Relaxed surfaces of NiRuP (F-43m)

Miller indices refer to the conventional cell with roughly a = 5.3 Å. A slab's termination, or an adsorbate's site, needn't be the most stable one. Unless it was free, the lattice is the bulk crystal's, which may come from another functional.

A (111) slab (3 Ni, 3 P and 3 Ru atoms), relaxed in RPBE with the first 5 atoms held:
9
Lattice="3.832 0 0 -1.916 3.3186 0 0 0 22.242" pbc="T T F"
Ru 0 2.212 6.044
P 1.916 1.106 6.724
Ni 0 0 7.558
Ru 1.916 1.106 9.089
P 0 0 9.871
Ni 0 2.212 10.663
Ru 0 0 12.22
P 0 2.212 13.011
Ni 1.916 1.106 13.607

A (111) slab with N added as an adsorbate (1 N, 9 Ni, 9 P and 9 Ru atoms), relaxed in RPBE with the first 15 atoms held:
28
Lattice="0 6.6372 0 -5.748 3.3186 0 0 0 22.242" pbc="T T F"
Ni -1.916 1.106 6.139
Ni -3.832 4.425 6.139
Ni 0 4.425 6.139
P -3.832 2.212 6.737
P 0 2.212 6.737
P -1.916 5.531 6.737
Ru 0 0 7.525
Ru -1.916 3.319 7.525
Ru -3.832 6.637 7.525
Ni -3.832 2.212 9.089
Ni 0 2.212 9.089
Ni -1.916 5.531 9.089
P 0 0 9.871
P -1.916 3.319 9.871
P -3.832 6.637 9.871
Ru -1.917 1.107 10.637
Ru -3.832 4.423 10.637
Ru -5.747 7.744 10.637
Ni -5.706 3.294 12.223
Ni -1.958 3.294 12.223
Ni -3.832 6.685 12.223
P -1.848 1.067 12.97
P -0.068 4.385 12.97
P -3.832 4.503 12.97
Ru 0 2.212 13.72
Ru -1.916 5.531 13.72
Ru -3.832 2.212 13.831
N -3.832 2.212 15.465

A (111) slab with N added as an adsorbate (1 N, 9 Ni, 9 P and 9 Ru atoms), relaxed in RPBE with the first 15 atoms held:
28
Lattice="0 6.6372 0 -5.748 3.3186 0 0 0 22.242" pbc="T T F"
Ni -1.916 1.106 6.139
Ni -3.832 4.425 6.139
Ni 0 4.425 6.139
P -3.832 2.212 6.737
P 0 2.212 6.737
P -1.916 5.531 6.737
Ru 0 0 7.525
Ru -1.916 3.319 7.525
Ru -3.832 6.637 7.525
Ni -3.832 2.212 9.089
Ni 0 2.212 9.089
Ni -1.916 5.531 9.089
P 0 0 9.871
P -1.916 3.319 9.871
P -3.832 6.637 9.871
Ru -1.965 1.135 10.651
Ru 0 4.368 10.651
Ru -3.783 4.453 10.651
Ni 0 0 12.056
Ni -1.916 3.319 12.573
Ni -3.832 6.637 12.573
P -1.961 1.132 12.944
P 0 4.373 12.944
P -3.787 4.451 12.944
Ru 0 1.59 14.087
Ru -4.371 2.524 14.087
Ru -1.377 5.842 14.087
N 0 0 15.233

A (111) slab with O added as an adsorbate (9 Ni, 1 O, 9 P and 9 Ru atoms), relaxed in RPBE with the first 15 atoms held:
28
Lattice="0 6.6372 0 -5.748 3.3186 0 0 0 22.242" pbc="T T F"
Ni -1.916 1.106 6.139
Ni -3.832 4.425 6.139
Ni 0 4.425 6.139
P -3.832 2.212 6.737
P 0 2.212 6.737
P -1.916 5.531 6.737
Ru 0 0 7.525
Ru -1.916 3.319 7.525
Ru -3.832 6.637 7.525
Ni -3.832 2.212 9.089
Ni 0 2.212 9.089
Ni -1.916 5.531 9.089
P 0 0 9.871
P -1.916 3.319 9.871
P -3.832 6.637 9.871
Ru -1.913 1.108 10.646
Ru -3.835 4.427 10.645
Ru 0 4.421 10.646
Ni 0 0.044 12.218
Ni -1.878 3.296 12.218
Ni -3.87 6.615 12.218
P -3.783 4.396 12.984
P 0 4.481 12.985
P -1.964 7.715 12.985
Ru -3.832 2.212 13.712
Ru -1.916 5.531 13.712
Ru -5.747 5.53 13.8
O -5.745 5.529 15.516

A (111) slab with O added as an adsorbate (9 Ni, 1 O, 9 P and 9 Ru atoms), relaxed in RPBE with the first 15 atoms held:
28
Lattice="0 6.6372 0 -5.748 3.3186 0 0 0 22.242" pbc="T T F"
Ru -3.832 2.212 6.044
Ru 0 2.212 6.044
Ru -1.916 5.531 6.044
P -1.916 1.106 6.724
P -3.832 4.425 6.724
P 0 4.425 6.724
Ni 0 0 7.558
Ni -1.916 3.319 7.558
Ni -3.832 6.637 7.558
Ru -1.916 1.106 9.089
Ru -3.832 4.425 9.089
Ru 0 4.425 9.089
P 0 0 9.871
P -1.916 3.319 9.871
P -3.832 6.637 9.871
Ni -3.81 2.225 10.596
Ni -0.007 2.199 10.668
Ni -1.931 5.531 10.668
Ru -1.964 3.291 12.247
Ru -3.883 6.757 12.198
Ru -5.67 9.852 12.198
P -0.013 2.174 12.961
P -1.956 5.539 12.961
P -3.807 2.227 13.272
Ni -3.849 4.54 13.593
Ni -1.824 7.67 13.593
Ni -0.113 4.36 13.752
O -4.375 8.536 14.748
